Relaxed structures from a DFT study of the aqueous cleavage of the B-N bond of B(OH)2-NHSiH3 (a cluster model of SiBN) by water; 3 further explicit waters

They can include metastable forms and fragments. Learned potentials proposed many of the starting structures.

The reactants' complex (1 B, 14 H, 1 N, 6 O and 1 Si atoms, singlet), relaxed in B3LYP-D4 in a continuum of water:
23
pbc="F F F"
O -0.947 0.388 -0.196
B -0.242 -0.161 -1.252
O 1.015 0.244 -1.627
N -0.857 -1.217 -2.002
Si -0.151 -2.073 -3.331
O 2.253 2.134 -0.117
O -0.262 0.481 3.623
O -1.639 -1.226 1.959
O 0.118 2.209 1.567
H -0.503 1.104 0.318
H 1.445 0.938 -1.066
H -0.73 -0.217 3.099
H 1.107 -2.762 -2.944
H 0.17 -1.171 -4.469
H -1.137 -3.085 -3.782
H 1.578 2.226 0.598
H 3.041 1.775 0.319
H 0.558 0.063 3.928
H -0.372 3.027 1.74
H -1.436 -0.735 1.129
H -1.794 -1.49 -1.712
H 0.019 1.646 2.38
H -1.234 -2.099 1.838

The products' complex (1 B, 14 H, 1 N, 6 O and 1 Si atoms, singlet), relaxed in B3LYP-D4 in a continuum of water:
23
pbc="F F F"
O -1.717 0.365 0.801
B -1.876 -0.966 1.078
O -1.691 -1.993 0.197
N 1.368 0.894 1.361
Si 1.965 -0.703 0.997
O -0.875 -1.368 -2.304
O -0.94 1.271 -1.664
O 1.371 2.466 -0.948
O -2.242 -1.256 2.378
H -1.475 0.61 -0.124
H -1.394 -1.743 -0.717
H 1.824 1.368 2.144
H 1.535 -1.752 1.961
H 1.474 -1.086 -0.348
H 3.446 -0.634 0.997
H 0.354 0.96 1.486
H -0.831 -0.387 -2.199
H 1.478 1.933 -0.11
H -1.527 1.894 -2.119
H 2.129 2.226 -1.502
H 0.045 -1.651 -2.411
H -2.329 -2.207 2.536
H -0.091 1.76 -1.49

An intermediate (1 B, 14 H, 1 N, 6 O and 1 Si atoms, singlet), relaxed in B3LYP-D4 in a continuum of water:
23
pbc="F F F"
O 0.309 -1.017 -2.612
B 0.248 -0.537 -1.256
O -0.178 -1.868 -0.392
N -0.798 0.502 -0.914
Si -0.36 2.18 -0.951
O 1.549 -0.1 -0.804
O -1.94 0.352 1.69
O 2.155 0.105 1.835
O -0.025 -1.532 2.157
H -0.568 -1.196 -2.978
H 0.338 -2.648 -0.654
H -1.691 0.313 -1.373
H 0.459 2.533 0.235
H 0.405 2.59 -2.161
H -1.613 2.978 -0.913
H 2.263 -0.566 -1.263
H 0.776 -0.953 2.203
H -2.849 0.037 1.577
H -1.559 0.381 0.769
H 1.96 0.1 0.863
H 1.995 1.017 2.12
H -0.781 -0.896 2.193
H -0.096 -1.774 0.629

An intermediate (1 B, 14 H, 1 N, 6 O and 1 Si atoms, singlet), relaxed in B3LYP-D4 in a continuum of water:
23
pbc="F F F"
O 0.436 0.034 -2.645
B 0.016 0.343 -1.293
O 0.192 1.734 -0.889
N 0.985 -0.474 -0.243
Si 1.259 -2.211 -0.646
O 0.196 2.535 1.713
O -2.498 -0.672 1.287
O -1.357 -0.102 -1.105
O -0.062 -0.126 2.492
H 1.302 0.414 -2.85
H -0.367 2.317 -1.424
H 1.888 0.019 -0.21
H -0.028 -2.778 -1.092
H 2.289 -2.272 -1.701
H 1.73 -2.879 0.586
H 0.039 0.844 2.357
H 1.061 2.935 1.887
H -3.193 -0.015 1.448
H -2.122 -0.439 0.399
H -1.602 -0.794 -1.734
H 0.216 2.284 0.753
H -0.98 -0.318 2.19
H 0.601 -0.38 0.721

An intermediate (1 B, 14 H, 1 N, 6 O and 1 Si atoms, singlet), relaxed in B3LYP-D4 in a continuum of water:
23
pbc="F F F"
O -0.054 -0.585 -1.327
B 0.687 -0.964 -0.068
O 1.659 -2.029 -0.335
N 1.404 0.319 0.404
Si 2.439 1.205 -0.669
O -1.977 0.884 -0.815
O -0.57 2.172 0.912
O -0.335 -1.427 0.909
O -2.945 -0.902 0.805
H -0.327 -1.371 -1.823
H 1.211 -2.875 -0.471
H 0.173 1.49 0.816
H 3.25 2.156 0.136
H 1.626 1.985 -1.636
H 3.382 0.369 -1.464
H 1.843 0.166 1.316
H -1.529 1.502 -0.132
H -1.997 -1.204 0.903
H -0.91 2.062 1.813
H 0.074 -1.811 1.697
H -2.532 0.251 -0.249
H -3.417 -1.644 0.398
H -1.153 0.25 -1.117
